Relaxed crystal structures

Mg2ZnSe2S (Cc), relaxed in r2SCAN:
{"group": "Cc", "cell": {"a": 7.052, "b": 12.242, "c": 7.002, "beta": 109.25}, "sites": [["Zn", "4a", 0, 0.0757, 0], ["Mg", "4a", 0.0026, 0.2402, 0.5117], ["Mg", "4a", 0.0162, 0.4163, 0.0114], ["S", "4a", 0.3859, 0.4244, 0.1405], ["Se", "4a", 0.3839, 0.2581, 0.6264], ["Se", "4a", 0.3702, 0.085, 0.1252]]}

Zn4BeS5 (I-4), relaxed in r2SCAN:
{"group": "I-4", "cell": {"a": 8.353, "c": 5.296}, "sites": [["Be", "2a", 0, 0, 0], ["Zn", "8g", 0.2048, 0.3981, -0.0003], ["S", "2d", 0, 0.5, 0.75], ["S", "8g", 0.0917, 0.1883, 0.2305]]}
